Relaxed surfaces of SnSb2Te4 (R-3m)

Miller indices refer to the conventional cell with roughly a = 4.3 Å, c = 42.8 Å. A slab's termination, or an adsorbate's site, needn't be the most stable one. Unless it was free, the lattice is the bulk crystal's, which may come from another functional.

A (0001) slab (2 Sb, 1 Sn and 4 Te atoms), relaxed in RPBE:
7
Lattice="4.3208 0 0 -2.1604 3.7419 0 0 0 25.4635" pbc="T T F"
Te 0 0 7.016
Sb 2.16 1.247 8.712
Te 0 2.495 10.765
Sn 0 0 12.732
Te 2.16 1.247 14.698
Sb 0 2.495 16.751
Te 0 0 18.448

A (0001) slab with H added as an adsorbate (1 H, 6 Sb, 3 Sn and 12 Te atoms), relaxed in RPBE with the first 15 atoms held:
22
Lattice="0 7.4839 0 -6.4812 3.7419 0 0 0 25.4635" pbc="T T F"
Te 0 0 5.766
Te -2.16 3.742 5.766
Te -4.321 7.484 5.766
Sb -2.16 1.247 7.462
Sb -4.321 4.989 7.462
Sb 0 4.989 7.462
Te -4.321 2.495 9.515
Te 0 2.495 9.515
Te -2.16 6.237 9.515
Sn 0 0 11.482
Sn -2.16 3.742 11.482
Sn -4.321 7.484 11.482
Te -2.16 1.247 13.448
Te -4.321 4.989 13.448
Te 0 4.989 13.448
Sb -4.316 2.495 15.492
Sb -2.158 6.241 15.492
Sb 0 2.494 16.911
Te -2.602 3.999 17.413
Te -3.871 7.744 17.413
Te -6.479 10.715 17.413
H -6.478 6.239 18.643

A (0001) slab with H added as an adsorbate (1 H, 6 Sb, 3 Sn and 12 Te atoms, net moment 1 μB), relaxed in RPBE with the first 15 atoms held:
22
Lattice="0 7.4839 0 -6.4812 3.7419 0 0 0 25.4635" pbc="T T F"
Te 0 0 5.766
Te -2.16 3.742 5.766
Te -4.321 7.484 5.766
Sb -2.16 1.247 7.462
Sb -4.321 4.989 7.462
Sb 0 4.989 7.462
Te -4.321 2.495 9.515
Te 0 2.495 9.515
Te -2.16 6.237 9.515
Sn 0 0 11.482
Sn -2.16 3.742 11.482
Sn -4.321 7.484 11.482
Te -2.16 1.247 13.448
Te -4.321 4.989 13.448
Te 0 4.989 13.448
Sb -0.027 2.431 15.506
Sb -4.318 2.526 15.473
Sb -2.131 6.174 15.502
Te -2.155 3.684 17.177
Te -0.003 7.427 17.178
Te -4.32 7.177 17.474
H -4.306 5.632 18.227

A (0001) slab with H added as an adsorbate (1 H, 6 Sb, 3 Sn and 12 Te atoms, net moment 0.9 μB), relaxed in RPBE with the first 15 atoms held:
22
Lattice="0 7.4839 0 -6.4812 3.7419 0 0 0 25.4635" pbc="T T F"
Te 0 0 5.766
Te -2.16 3.742 5.766
Te -4.321 7.484 5.766
Sb -2.16 1.247 7.462
Sb -4.321 4.989 7.462
Sb 0 4.989 7.462
Te -4.321 2.495 9.515
Te 0 2.495 9.515
Te -2.16 6.237 9.515
Sn 0 0 11.482
Sn -2.16 3.742 11.482
Sn -4.321 7.484 11.482
Te -2.16 1.247 13.448
Te -4.321 4.989 13.448
Te 0 4.989 13.448
H -0.817 2.028 14.614
Sb -4.114 2.583 15.6
Sb -1.98 6.375 15.598
Sb -6.085 6.466 15.812
Te -6.294 3.842 17.267
Te -1.98 3.857 17.265
Te -3.721 7.831 17.554

A (0001) slab (6 Sb, 3 Sn and 12 Te atoms), relaxed in RPBE with the first 15 atoms held:
21
Lattice="0 7.4839 0 -6.4812 3.7419 0 0 0 25.4635" pbc="T T F"
Te 0 0 5.766
Te -2.16 3.742 5.766
Te -4.321 7.484 5.766
Sb -2.16 1.247 7.462
Sb -4.321 4.989 7.462
Sb 0 4.989 7.462
Te -4.321 2.495 9.515
Te 0 2.495 9.515
Te -2.16 6.237 9.515
Sn 0 0 11.482
Sn -2.16 3.742 11.482
Sn -4.321 7.484 11.482
Te -2.16 1.247 13.448
Te -4.321 4.989 13.448
Te 0 4.989 13.448
Sb -4.321 2.495 15.498
Sb -0.001 2.494 15.499
Sb -2.161 6.236 15.498
Te -2.164 3.743 17.198
Te -4.319 7.485 17.198
Te 0 7.48 17.198
